RbYCdN2 (Ima2)

This crystal was modelled from RbYCdN2 (P-4m2; itself a randomly generated crystal) by rearranging the Y and Cd atoms into a pattern of space group Ima2.

The geometry is from PBEsol (GPAW, 850 eV cutoff) under symmetry constraints. Single-point runs followed with the hybrid HSE06 (VASP) and revTPSS (VASP). Values from the machine-learned potential PET-MAD-S 1.6 follow a separate relaxation.

Computing times, on virtual CPUs of a shared server
Method | k-points | One run
PBEsol (GPAW) | 3×3×3 | 5 min on 8 CPUs
revTPSS (VASP) | 3×3×3 | not given
HSE06 (VASP) | 2×2×2 | not given
PET-MAD-S 1.6 | n/a | under 1 s on 1 CPU
One run is the wall time to compute the 20-atom cell from scratch, at fixed geometry with those k-points, plus any analysis of its bands, orbitals and charges, which differs between methods.

A machine-learned potential finds that this structure, once disturbed, distorts and gains at least 66 meV per atom. In revTPSS, the valence edge lies off the points of symmetry and was only roughly located, which at times puts the hole mass 10% or more off.

The crystal is orthorhombic, Ima2 (No. 46), with a = 8.164 Å, b = 8.657 Å, c = 13.466 Å. Its sites are N 8c (0.010, 0.748, 0.4358), 4b (1/4, 0.495, 0.0796), 4b (3/4, 0.012, 0.0627); Rb 4a (0, 0, 0.7314), 4a (0, 0, 0.2488); Y 4b (1/4, 0.731, 0.0158), 4a (0, 0, 0.9849); Cd 4b (1/4, 0.254, 0.0202), 4a (0, 0, 0.4852).

Property | Method and value
Band gap (eV) | PBEsol gives 0.29, HSE06 gives 1.10, revTPSS gives 0.36
Formation energy (eV/atom) | PBEsol gives −0.291, PET-MAD-S 1.6 gives −0.392
Volume per atom (Å³) | PBEsol gives 23.79, PET-MAD-S 1.6 gives 24.52
Harmonic-mean electron mass (m_e) | revTPSS gives 0.279
Harmonic-mean hole mass (m_e) | revTPSS gives 1.74

The PBEsol gap is so narrow that the bands may be crossed or inverted.

At 0 K, PET-MAD-S 1.6 finds a vibration that is very soft or unstable. In PBEsol another ordering, of space group P-4m2, lies 109 meV/atom lower.